Relaxed structures from a DFT study of the reaction Si-C + HBr → Si-Br + H-C of one molecule with one Si-C bond in hydrogenated amorphous silicon carbonitride (SiCN:H) with 39% H (modelled as Si36N22C28H54)

They can include metastable forms, forms that only their symmetry keeps from distorting, and reference structures, such as a clean host or a free molecule. Many lattices were held, and may come from another functional. Learned potentials proposed many of the starting structures, and made any amorphous part.

A cell of the film with the gas or its products, at a minimum along the reaction's path (1 Br, 28 C, 55 H, 22 N and 36 Si atoms), relaxed in r2SCAN+rVV10:
142
Lattice="11.5693 0.2679 -0.4327 0.2692 11.4984 0.0281 -0.4302 0.0328 11.6362" pbc="T T T"
C 7.842 11.029 0.117
Si 8.786 0.946 0.319
H 8.248 3.356 0.296
C 5.32 6.813 0.305
N 4.93 2.95 0.398
H 0.366 3.424 0.576
H 0.428 5.324 0.564
H 11.385 8.421 0.725
H 3.532 9.703 0.709
C 0.154 2.379 0.786
C 7.984 2.55 1
Si 3.38 3.635 0.953
Si 3.625 6.746 1.088
H 6.102 6.699 1.063
C 0.699 8.803 1.133
H 4.753 10.782 1.08
C 5.021 0.216 1.243
Si 1.734 1.468 1.197
H 10.987 2.669 1.155
Si 0.318 10.633 1.2
C 10.138 0.252 1.56
Si 6.247 3.037 1.562
Si 6.948 10.982 1.818
H 10.678 1.148 1.897
H 8.548 2.795 1.919
H 6.403 4.47 1.939
N 1.755 11.378 1.85
C 3.325 5.152 1.971
C 2.873 2.362 2.279
H 4.031 8.871 2.312
H 11.533 6.814 2.418
C 3.436 7.97 2.499
Si 4.281 1.202 2.612
H 4.244 5.006 2.567
Si 1.62 8.388 2.715
N 6.244 9.73 2.852
N 7.757 0.313 2.97
N 5.688 2.167 2.984
H 6.846 8.952 3.127
Si 9.653 11.212 3.233
H 9.604 9.724 3.301
Si 2.082 5.418 3.44
C 0.877 6.831 3.384
Si 2.085 11.269 3.529
H 5.597 6.687 3.667
N 1.431 9.712 3.829
Si 2.055 2.592 3.916
N 1.107 4.043 3.915
C 3.888 11.522 3.945
Si 6.842 1.375 4.002
Si 4.265 7.253 4.048
N 1.008 1.197 4.147
H 7.287 3.548 4.28
Si 5.309 10.315 4.252
H 0.596 6.962 4.439
N 7.695 2.695 4.664
H 10.733 5.652 4.687
N 3.305 5.849 4.659
H 1.147 9.427 4.754
N 10.506 11.659 4.801
Si 11.343 1.514 4.909
N 10.467 3.017 4.921
H 5.415 4.348 4.986
C 5.879 0.312 5.173
C 4.716 8.733 5.179
Si -0.053 4.146 5.251
H 9.515 8.573 5.269
Si 4.132 0.997 5.477
C 3.196 2.707 5.452
Si 4.032 4.466 5.513
H 8.535 5.516 5.502
Si 8.925 3.067 5.797
H 3.839 9.028 5.774
H 5.483 8.394 5.893
H 8.314 9.69 5.938
C 9.307 9.252 6.102
H 6.752 11.652 6.103
H 1.502 10.075 6.242
Si 10.628 10.564 6.242
C 8.624 4.823 6.346
H 0.768 8.451 6.331
N 0.906 4.14 6.695
N 0.706 1.378 6.81
H 1.461 4.988 6.826
C 0.766 9.457 6.776
Si 1.874 2.709 6.884
H 7.683 4.863 6.909
N 3.786 0.222 6.967
H 9.42 5.195 7.002
H 9.267 8.653 7.019
H 4.488 10.797 7.03
N 8.508 2.059 7.205
N 4.036 4.875 7.191
H 7.568 2.443 7.385
H 4.173 5.847 7.449
C 10.601 11.44 7.928
H 5.476 2.848 8.016
H 7.151 10.947 7.973
H 2.861 8.583 8.325
Si 0.301 0.775 8.365
Si 8.78 0.865 8.434
Si 4.285 3.67 8.405
Si 1.64 9.442 8.424
Si 3.267 0.716 8.515
C 2.785 2.551 8.498
H 0.776 5.987 8.711
N 7.726 11.27 8.747
H 11.235 4.959 8.757
C 2.023 11.201 8.909
H 10.888 6.66 9.179
H 9.246 8.555 9.195
H 5.548 1.048 9.34
N 0.157 2.104 9.543
C 0.108 5.641 9.506
Si 10.878 10.293 9.453
H 4.593 4.354 9.677
N 0.592 8.824 9.692
C 4.641 0.637 9.79
H 6.633 9.208 9.869
Br 8.022 5.674 10.041
C 9.379 9.305 9.99
H 5.137 11.077 10.017
Si 1.754 2.628 10.068
H 8.484 2.595 10.105
Si 7.749 10.167 10.127
C 8.965 1.609 10.192
Si 10.766 1.771 10.457
H 3.549 9.396 10.655
Si 1.88 11.201 10.739
H 6.893 6.119 10.802
H 9.638 8.735 10.887
N 1.972 4.007 11.132
Si 1.018 5.464 11.108
C 0.018 11.226 11.104
H 4.951 6.014 11.225
C 2.283 1.313 11.274
Si 1.337 8.456 11.253
C 2.729 9.661 11.332
H 6.586 11.614 11.279
H 5.051 7.786 11.405
Si 4.12 1.333 11.45
N 1.969 6.864 11.461

A cell of the film after the reaction (1 Br, 28 C, 55 H, 22 N and 36 Si atoms), relaxed in r2SCAN+rVV10:
142
Lattice="11.5693 0.2679 -0.4327 0.2692 11.4984 0.0281 -0.4302 0.0328 11.6362" pbc="T T T"
Si 4.785 1.675 -0.052
H 5.572 7.893 -0.047
C 7.99 11.098 0.235
Si 8.871 1.091 0.38
H 8.299 3.498 0.381
H 0.49 5.388 0.447
H 0.497 3.53 0.543
C 5.386 6.943 0.464
N 5.012 3.268 0.648
C 0.33 2.477 0.746
H 3.685 9.823 0.703
H 11.438 8.575 0.78
Si 3.408 3.834 1.032
H 4.908 11.033 0.954
Si 1.909 1.563 1.13
C 8.067 2.701 1.107
C 5.199 0.428 1.221
H 11.221 2.719 1.164
Si 3.664 6.89 1.168
C 0.765 8.937 1.195
Si 0.413 10.77 1.214
H 6.136 6.834 1.254
C 10.232 0.399 1.61
Si 6.361 3.247 1.773
N 1.865 11.51 1.825
Si 7.059 11.122 1.906
H 10.769 1.29 1.965
H 8.689 2.94 1.991
C 3.272 5.321 2.05
H 6.589 4.638 2.245
C 2.934 2.491 2.28
H 4.034 9.038 2.373
H 11.496 7.017 2.48
Si 4.374 1.359 2.61
C 3.449 8.131 2.566
H 4.179 5.13 2.656
Si 1.648 8.536 2.803
N 6.296 9.891 2.911
N 7.827 0.447 3.096
N 5.756 2.287 3.108
H 6.844 9.057 3.126
H 9.671 9.834 3.275
Si 9.72 11.328 3.269
Si 2.035 5.582 3.494
C 0.842 7.001 3.458
Si 2.175 11.412 3.504
H 5.577 6.797 3.717
C 3.708 0.145 3.821
Si 2.065 2.729 3.895
N 1.091 4.167 3.931
N 1.53 9.874 3.93
N 1.054 1.306 4.147
Si 6.882 1.485 4.149
Si 4.264 7.401 4.107
Si 5.343 10.432 4.313
H 0.642 9.924 4.425
H 7.26 3.677 4.474
H 0.569 7.131 4.514
N 3.265 6.02 4.69
N 7.702 2.824 4.813
H 10.747 5.723 4.781
N 10.606 11.7 4.824
Si 11.392 1.591 4.923
N 10.483 3.075 4.952
H 5.402 4.571 5.102
C 4.758 8.858 5.224
C 5.86 0.431 5.3
Si -0.038 4.213 5.302
H 9.253 8.802 5.287
Si 4.093 1.113 5.386
C 3.217 2.852 5.396
Si 3.978 4.638 5.53
H 8.635 5.604 5.764
Si 8.981 3.132 5.905
H 5.554 8.523 5.909
H 3.93 9.196 5.862
H 8.185 10.071 5.897
H 1.238 9.228 6.006
C 9.101 9.509 6.111
H 6.377 0.248 6.249
Si 10.603 10.614 6.29
H 2.609 11.49 6.3
N 3.294 0.181 6.575
C 8.751 4.861 6.561
N 0.934 4.17 6.734
N 0.735 1.447 6.816
Si 1.947 2.76 6.871
H 1.479 5.022 6.881
H 0.183 8.184 6.927
C 0.563 9.219 6.865
H 8.947 8.917 7.021
N 8.541 2.038 7.246
H 7.838 4.877 7.17
N 3.813 5.008 7.2
H 9.585 5.177 7.199
H 7.555 2.322 7.333
H 3.84 5.978 7.497
H 5.497 3.163 7.575
C 10.664 11.501 7.97
H 7.7 10.628 8.059
Si 3.246 0.538 8.252
Si 4.33 3.763 8.291
H 2.846 8.586 8.274
Si 0.346 0.835 8.368
C 2.943 2.492 8.445
Si 1.621 9.429 8.402
Si 8.869 0.908 8.524
H 4.63 10.015 8.55
H 5.863 11.287 8.49
H 1.032 6.173 8.679
C 4.91 11.011 8.921
C 2.004 11.204 8.856
N 7.926 11.209 8.868
H -0.037 4.801 9.033
H 11.067 6.731 9.06
H 9.379 8.649 9.229
C 0.331 5.759 9.412
N 0.303 2.172 9.546
H 4.667 4.486 9.532
Si 10.986 10.367 9.509
N 0.665 8.878 9.761
Br 5.895 2.02 9.982
Si 1.93 2.692 10.024
H 5.039 10.94 10.001
H 8.65 2.724 10.146
H 6.82 9.187 10.095
C 9.542 9.321 10.089
C 9.086 1.72 10.248
Si 7.922 10.166 10.3
Si 10.9 1.863 10.459
H 3.616 9.394 10.658
Si 2.038 11.274 10.696
H 9.868 8.67 10.903
N 2.108 4.099 11.108
Si 1.146 5.562 11.058
C 0.16 11.332 11.115
C 2.551 1.395 11.2
Si 1.414 8.561 11.318
C 2.837 9.738 11.346
H 6.703 11.583 11.346
H 5.099 6.166 11.375
N 2.041 6.972 11.509

A cell of the film after the gas was taken out (28 C, 54 H, 22 N and 36 Si atoms), relaxed in r2SCAN+rVV10:
140
Lattice="11.5693 0.2679 -0.4327 0.2692 11.4984 0.0281 -0.4302 0.0328 11.6362" pbc="T T T"
H 5.484 7.818 -0.177
C 7.842 11.032 0.115
Si 8.786 0.948 0.315
H 8.24 3.362 0.283
C 5.344 6.861 0.337
N 4.929 2.947 0.395
H 0.367 3.421 0.569
H 0.447 5.325 0.584
H 11.387 8.418 0.724
H 3.531 9.702 0.707
C 0.154 2.376 0.781
Si 3.382 3.636 0.95
C 7.984 2.557 0.991
Si 3.644 6.748 1.084
H 6.113 6.781 1.112
C 0.701 8.8 1.13
H 4.753 10.78 1.08
C 5.02 0.215 1.241
Si 1.735 1.467 1.193
H 10.989 2.667 1.151
Si 0.319 10.63 1.198
C 10.138 0.252 1.556
Si 6.244 3.041 1.56
Si 6.947 10.984 1.817
N 1.754 11.378 1.847
H 10.68 1.147 1.894
H 8.551 2.809 1.906
H 6.398 4.472 1.94
C 3.329 5.154 1.968
C 2.872 2.363 2.275
H 4.031 8.871 2.314
H 11.531 6.816 2.423
C 3.435 7.97 2.5
Si 4.28 1.202 2.609
H 4.246 5.002 2.566
Si 1.622 8.387 2.714
N 6.245 9.734 2.853
N 7.757 0.319 2.966
N 5.687 2.168 2.981
H 6.835 8.943 3.116
Si 9.652 11.214 3.229
H 9.599 9.726 3.297
Si 2.083 5.418 3.435
C 0.877 6.832 3.384
Si 2.084 11.269 3.526
H 5.597 6.689 3.673
N 1.427 9.714 3.825
Si 2.053 2.593 3.913
N 1.106 4.044 3.913
C 3.887 11.523 3.943
Si 6.841 1.379 4
Si 4.264 7.255 4.048
N 1.006 1.198 4.143
H 7.285 3.556 4.279
Si 5.309 10.316 4.251
H 0.602 6.962 4.441
N 7.691 2.703 4.663
H 10.73 5.651 4.687
N 3.303 5.849 4.657
H 1.144 9.429 4.75
N 10.507 11.658 4.797
Si 11.342 1.514 4.906
N 10.465 3.017 4.919
H 5.413 4.346 4.985
C 5.878 0.316 5.171
Si -0.054 4.146 5.25
C 4.714 8.736 5.179
H 9.513 8.574 5.262
C 3.193 2.707 5.449
Si 4.13 0.999 5.473
Si 4.029 4.467 5.51
H 8.541 5.525 5.553
Si 8.925 3.064 5.797
H 3.836 9.033 5.772
H 5.479 8.397 5.896
H 8.315 9.693 5.934
C 9.306 9.252 6.096
H 6.75 11.654 6.101
H 1.503 10.071 6.239
Si 10.629 10.562 6.237
H 0.768 8.449 6.326
C 8.631 4.811 6.38
N 0.903 4.139 6.696
N 0.705 1.376 6.807
H 1.457 4.987 6.829
C 0.766 9.454 6.773
Si 1.873 2.708 6.882
H 7.692 4.839 6.946
N 3.783 0.221 6.963
H 9.432 5.161 7.042
H 9.268 8.653 7.012
H 4.482 10.794 7.024
N 8.5 2.035 7.187
N 4.034 4.873 7.189
H 7.541 2.382 7.336
H 4.142 5.848 7.453
C 10.603 11.433 7.926
H 5.468 2.839 7.989
H 7.151 10.941 7.971
H 2.86 8.578 8.32
Si 0.302 0.771 8.362
Si 8.782 0.857 8.428
Si 4.285 3.664 8.398
Si 1.64 9.437 8.421
Si 3.266 0.713 8.512
C 2.784 2.548 8.495
H 0.732 6.002 8.724
N 7.726 11.266 8.744
H 11.23 4.944 8.781
C 2.023 11.197 8.906
H 10.849 6.633 9.217
H 9.247 8.549 9.194
H 5.548 1.046 9.337
N 0.157 2.099 9.54
C 0.087 5.635 9.528
Si 10.88 10.286 9.451
H 4.611 4.338 9.67
N 0.592 8.819 9.69
C 4.641 0.635 9.787
H 6.629 9.212 9.869
C 9.377 9.3 9.989
H 5.137 11.075 10.013
Si 1.754 2.626 10.065
H 8.486 2.591 10.094
Si 7.746 10.167 10.126
C 8.966 1.604 10.186
Si 10.767 1.766 10.453
H 3.551 9.394 10.654
Si 1.88 11.198 10.736
H 9.638 8.737 10.891
N 1.973 4.005 11.129
Si 1.024 5.465 11.114
C 0.017 11.222 11.101
H 5.075 6.09 11.245
C 2.282 1.311 11.27
Si 1.342 8.452 11.251
C 2.73 9.661 11.329
H 6.586 11.616 11.277
Si 4.119 1.331 11.448
N 1.98 6.863 11.456

A cell of the film after the reaction (1 Br, 28 C, 55 H, 22 N and 36 Si atoms), relaxed in r2SCAN+rVV10:
142
Lattice="11.2505 -0.0813 -0.3651 -0.0861 11.3931 0.3412 -0.3669 0.3356 11.7494" pbc="T T T"
Si 7.645 0.083 -0.042
H 9.224 2.779 0.049
C 9.495 3.843 0.073
Si 10.987 7.976 0.156
H 0.173 5.821 0.335
Br 3.772 0.811 0.414
Si 4.029 6.272 0.383
Si 2.546 8.613 0.413
Si 5.499 8.914 0.459
H 9.327 9.572 0.502
N 9.494 8.59 0.705
N 1.012 9.21 0.911
Si 8.178 7.475 0.968
H 9.586 4.146 1.116
N -0.006 6.417 1.142
N 2.625 7.025 1.075
N 3.972 9.295 1.234
H 6.057 5.108 1.289
C 5.208 5.633 1.743
C 6.641 8.283 1.745
C 7.401 0.054 1.778
H 6.512 0.667 1.976
H 9.698 6.171 2.054
Si 1.356 6.628 2.181
H 8.245 0.543 2.274
H 4.625 4.875 2.288
N 8.766 6.517 2.3
Si 0.945 9.495 2.602
H 9.296 9.378 2.746
H -0.037 10.569 2.831
Si 5.776 7.013 2.904
Si 7.042 9.75 2.911
H 11.001 4.513 2.989
Si 3.956 9.212 3.011
N 0.567 7.9 3.154
H 2.109 1.042 3.278
N 2.123 5.618 3.317
H 4.226 2.915 3.398
N 2.426 9.847 3.443
H 9.825 1.015 3.64
H 9.389 4.107 3.564
N 4.233 7.558 3.617
C 8.669 9.214 3.641
H 1.791 4.729 3.683
C 10.451 4.119 3.845
C 5.413 10.063 3.84
Si 8.633 7.328 3.857
H 5.279 11.148 3.925
H 10.757 3.081 3.993
N 6.96 6.943 4.202
C 1.928 0.856 4.342
H 5.354 1.994 4.42
C 4.493 2.676 4.436
Si 3.087 6.545 4.458
C 9.454 0.592 4.581
H 0.921 1.23 4.558
H 6.107 4.855 4.6
H 8.406 0.894 4.7
Si 0.368 7.931 4.864
H 5.41 9.648 4.856
Si 9.581 10.122 4.957
Si 1.851 10.455 4.978
H 6.627 6.786 5.147
C 10.057 6.924 5.12
Si 3.037 1.942 5.314
H 10.02 1.059 5.398
Si 5.017 4.225 5.356
Si 10.526 5.133 5.409
N 1.967 7.458 5.442
C 0.141 9.762 5.357
N 1.95 3.244 5.551
N 3.688 5.36 5.576
H 1.022 2.901 5.784
H 8.285 4.478 6.117
Si 2.333 4.619 6.478
H 7.932 9.149 6.512
C 9.287 4.407 6.567
C 9.007 9.39 6.585
H 9.503 3.339 6.728
N 0.761 5.235 6.688
C 2.47 10.003 6.692
H 6.44 2.92 6.831
N 3.592 1.377 6.899
Si 9.934 7.763 6.852
C 5.63 3.642 7.035
Si 2.168 8.088 7.034
H 5.062 10.649 7.011
H 6.817 6.03 7.086
Si 0.65 9.947 7.174
H 0.692 5.958 7.411
Si 3.728 11.036 7.548
H 8.924 0.468 7.559
H 4.3 7.521 7.698
C 0.469 8.172 7.832
Si 4.227 2.755 7.865
H 6.226 8.427 7.962
C 3.042 4.213 8.13
Si 6.387 5 8.088
Si 9.309 10.453 8.067
Si 9.286 5.196 8.249
N 9.082 6.942 8.165
C 3.365 7.494 8.274
H 6.448 11.213 8.595
H 1.359 1.659 8.673
H 2.169 3.871 8.702
C -0.094 10.585 8.745
H 10.574 4.874 8.939
N 5.962 8.622 8.929
H 7.962 3.386 9.127
C 7.839 4.481 9.136
Si 3.625 5.736 9.091
H 5.682 1.439 9.23
N 5.364 5.83 9.209
H 0.134 11.557 9.157
N 3.671 10.64 9.284
C 4.733 1.946 9.428
C 8.472 9.668 9.501
Si 6.697 10.089 9.529
Si 0.471 8.908 9.556
C 1.708 1.529 9.7
Si 8.909 7.848 9.679
Si 3.536 8.823 9.658
Si 3.392 0.738 9.865
Si 5.941 7.253 10.046
H 1.814 2.513 10.169
H 4.896 2.676 10.226
N 10.566 8.063 10.218
H 0.972 0.986 10.298
H 8.988 10.143 10.34
N 1.982 8.922 10.435
C 3.028 5.399 10.844
Si 7.748 5.055 10.913
H 1.93 5.382 10.898
C 7.65 6.974 10.908
H 5.27 11.267 10.925
H 3.365 4.367 11.028
H 7.036 1.764 11.124
C 4.551 7.936 11.054
C 6.064 10.576 11.217
H 10.103 4.27 11.335
H 6.5 4.538 11.534
H 8.636 11.563 11.747

A cell of the film with the gas or its products, at a minimum along the reaction's path (1 Br, 28 C, 55 H, 22 N and 36 Si atoms), relaxed in r2SCAN+rVV10:
142
Lattice="11.2505 -0.0813 -0.3651 -0.0861 11.3931 0.3412 -0.3669 0.3356 11.7494" pbc="T T T"
Si 7.433 0.16 -0.188
H 9.237 2.774 0.042
H 2.944 0.126 0.07
C 9.507 3.839 0.069
Si 10.938 8.021 0.128
H 0.134 5.864 0.305
Si 3.971 6.307 0.358
Si 2.502 8.677 0.365
Si 5.42 8.978 0.39
H 9.256 9.606 0.483
N 9.443 8.628 0.691
Si 8.131 7.495 0.942
N 0.963 9.257 0.873
H 9.607 4.135 1.114
N -0.039 6.463 1.113
N 2.6 7.106 1.065
Br 4.79 2.209 1.174
N 3.907 9.421 1.192
H 6.003 5.148 1.276
H 4.344 0.872 1.427
C 5.146 5.671 1.718
C 6.583 8.326 1.673
H 8.656 0.175 1.861
H 9.637 6.192 2.045
C 7.509 11.388 1.991
H 7.046 0.812 2.13
Si 1.322 6.681 2.154
H 4.568 4.928 2.286
N 8.708 6.547 2.288
Si 0.89 9.532 2.566
H 9.269 9.358 2.772
Si 7.034 9.772 2.83
H -0.097 10.603 2.799
Si 5.713 7.06 2.865
H 10.96 4.582 3.005
Si 3.906 9.26 2.974
N 0.512 7.941 3.126
H 2.012 1.105 3.3
N 2.098 5.649 3.272
N 2.373 9.904 3.399
H 4.025 3.037 3.495
H 9.684 1.048 3.607
H 9.36 4.146 3.585
N 4.178 7.609 3.604
C 8.61 9.209 3.647
H 1.715 4.788 3.656
C 5.386 10.157 3.709
H 5.256 11.248 3.72
C 10.424 4.163 3.858
Si 8.569 7.337 3.856
H 10.746 3.128 3.983
N 6.889 6.957 4.165
C 1.843 0.879 4.358
H 5.218 2.051 4.365
C 9.334 0.614 4.549
C 4.365 2.731 4.488
Si 3.026 6.567 4.452
H 0.832 1.234 4.59
H 6.014 4.883 4.629
H 8.274 0.873 4.664
Si 0.296 7.964 4.838
H 5.409 9.839 4.76
Si 1.782 10.471 4.948
Si 9.509 10.151 4.953
H 6.518 6.877 5.107
C 10 6.948 5.12
C 0.071 9.794 5.337
H 9.876 1.108 5.367
Si 2.938 1.954 5.359
Si 4.934 4.251 5.399
Si 10.489 5.165 5.433
N 1.883 7.467 5.409
N 1.846 3.248 5.604
N 3.598 5.384 5.604
H 0.927 2.906 5.874
H 8.238 4.511 6.116
Si 2.269 4.611 6.529
C 9.235 4.435 6.573
H 7.888 9.228 6.556
C 8.969 9.445 6.606
C 2.418 9.975 6.633
H 9.448 3.367 6.736
N 0.712 5.268 6.741
H 5.007 10.729 6.705
H 6.377 2.936 6.805
Si 9.877 7.802 6.85
N 3.503 1.336 6.913
Si 2.103 8.076 7.007
C 5.558 3.635 7.052
H 6.739 6.018 7.128
Si 0.609 9.979 7.156
Si 3.721 10.984 7.42
H 0.637 5.987 7.465
H 8.882 0.524 7.59
H 4.243 7.436 7.655
C 0.411 8.216 7.818
Si 4.188 2.668 7.887
H 6.409 8.266 7.972
Si 6.326 4.968 8.121
Si 9.28 10.513 8.096
C 2.99 4.126 8.178
N 9.023 6.973 8.156
C 3.301 7.406 8.223
Si 9.231 5.229 8.251
H 6.398 11.1 8.408
H 2.112 3.777 8.748
C -0.097 10.663 8.744
H 10.523 4.922 8.941
N 6.022 8.506 8.886
H 6.038 1.736 9.011
H 7.965 3.395 9.138
Si 3.565 5.679 9.101
N 3.87 10.41 9.053
C 7.806 4.484 9.152
H 0.195 11.636 9.152
C 4.989 1.834 9.319
N 5.302 5.774 9.262
Si 0.438 8.955 9.534
C 8.402 9.704 9.513
Si 6.593 10.066 9.453
Si 3.503 8.733 9.57
Si 8.854 7.882 9.669
Si 5.914 7.215 10.053
H 4.992 2.51 10.184
N 10.521 8.116 10.191
Si 4.262 11.599 10.283
N 1.968 8.947 10.38
H 8.903 10.169 10.361
H 2.59 1.78 10.648
H 1.834 11.59 10.558
C 2.72 0.699 10.768
C 2.916 5.436 10.845
Si 7.747 5.054 10.932
H 1.819 5.506 10.873
C 7.629 6.968 10.916
C 4.509 7.944 11.019
H 3.165 4.387 11.061
C 5.765 10.709 11.075
H 6.835 1.91 11.201
H 10.111 4.271 11.324
H 8.351 11.643 11.366
H 6.513 4.538 11.583

A cell of the film with the gas or its products, at a minimum along the reaction's path (1 Br, 28 C, 55 H, 22 N and 36 Si atoms), relaxed in r2SCAN+rVV10:
142
Lattice="11.2505 -0.0813 -0.3651 -0.0861 11.3931 0.3412 -0.3669 0.3356 11.7494" pbc="T T T"
Si 7.35 0.25 -0.143
H 9.256 2.8 0.045
C 9.523 3.866 0.074
Si 10.932 8.049 0.134
H 0.164 5.895 0.294
Si 2.465 8.694 0.341
Si 3.988 6.326 0.384
Si 5.478 8.996 0.373
H 9.244 9.627 0.484
N 9.44 8.653 0.704
Si 8.137 7.508 0.95
N 0.96 9.288 0.885
H 9.627 4.154 1.121
N 0.001 6.495 1.102
N 2.654 7.186 1.114
N 3.9 9.529 1.207
H 3.885 10.584 1.205
Br 4.556 1.424 1.314
H 6.011 5.157 1.259
C 5.163 5.672 1.727
C 6.582 8.337 1.688
H 8.727 0.11 1.82
C 7.561 11.385 2.006
H 9.64 6.192 2.051
H 7.141 0.818 2.178
Si 1.337 6.713 2.168
H 4.601 4.894 2.263
N 8.718 6.563 2.293
Si 0.901 9.545 2.589
H 9.285 9.366 2.783
Si 7.052 9.79 2.844
H -0.064 10.632 2.821
Si 5.735 7.046 2.877
H 10.973 4.596 3.021
N 0.51 7.956 3.136
Si 3.928 9.24 3.113
H 2.243 1.046 3.263
N 2.103 5.668 3.273
N 2.385 9.872 3.436
H 4.161 2.961 3.457
H 9.688 1.056 3.604
H 9.369 4.15 3.591
H 1.756 4.77 3.604
N 4.196 7.591 3.63
C 8.625 9.214 3.656
C 5.424 10.142 3.768
H 5.26 11.227 3.752
C 10.431 4.175 3.87
Si 8.587 7.349 3.865
H 10.759 3.141 3.997
N 6.909 6.968 4.175
C 1.928 0.893 4.303
H 0.918 1.307 4.4
H 5.286 2.048 4.453
C 4.432 2.737 4.495
Si 3.023 6.552 4.477
C 9.347 0.631 4.553
H 8.291 0.902 4.68
H 6.03 4.93 4.674
H 5.5 9.814 4.814
Si 0.303 7.98 4.852
Si 9.512 10.169 4.96
Si 1.787 10.501 4.965
H 6.539 6.885 5.117
C 10.01 6.962 5.131
Si 2.989 1.966 5.342
C 0.076 9.818 5.344
H 9.907 1.12 5.361
Si 4.952 4.26 5.413
Si 10.493 5.174 5.444
N 1.888 7.475 5.42
N 1.872 3.24 5.611
N 3.599 5.381 5.62
H 0.96 2.873 5.876
H 8.233 4.549 6.125
Si 2.272 4.602 6.545
H 7.884 9.234 6.548
C 9.229 4.462 6.583
C 8.963 9.457 6.609
C 2.42 9.99 6.646
H 9.428 3.391 6.747
N 0.716 5.265 6.747
H 5.015 10.719 6.697
H 6.385 2.956 6.84
N 3.535 1.346 6.913
Si 9.874 7.819 6.858
Si 2.101 8.087 7.02
C 5.561 3.654 7.077
H 6.726 6.047 7.157
Si 0.609 9.999 7.162
Si 3.736 10.994 7.418
H 0.64 5.964 7.491
H 8.867 0.54 7.581
H 4.237 7.43 7.669
C 0.408 8.235 7.823
Si 4.193 2.682 7.907
H 6.388 8.293 7.99
Si 6.32 4.99 8.145
Si 9.261 10.531 8.098
C 2.986 4.135 8.2
N 9.019 6.998 8.169
C 3.297 7.413 8.241
Si 9.226 5.252 8.263
H 6.384 11.14 8.428
C -0.117 10.68 8.745
H 0.248 0.255 8.827
H 2.115 3.776 8.774
H 10.522 4.95 8.948
N 6.012 8.529 8.909
N 3.893 10.414 9.047
H 6.027 1.798 9.111
Si 3.557 5.684 9.131
H 7.961 3.419 9.153
C 7.805 4.509 9.168
N 5.295 5.796 9.29
C 4.962 1.871 9.365
Si 0.423 8.984 9.531
C 8.385 9.735 9.526
Si 6.573 10.103 9.47
H 2.048 0.764 9.558
Si 3.513 8.754 9.567
Si 8.843 7.912 9.678
Si 5.913 7.235 10.071
N 10.514 8.152 10.198
H 4.898 2.516 10.253
Si 4.217 11.631 10.283
N 1.963 8.97 10.374
H 8.888 10.214 10.367
C 2.587 0.759 10.516
H 2.63 1.772 10.917
H 1.821 5.501 10.919
C 2.919 5.453 10.885
C 7.63 6.99 10.929
H 8.329 0.382 10.967
Si 7.749 5.071 10.95
C 4.503 7.975 11.044
H 3.196 4.415 11.13
C 5.733 10.75 11.092
H 6.703 2 11.312
H 10.124 4.302 11.324
H 1.899 11.562 11.548
H 6.521 4.558 11.606
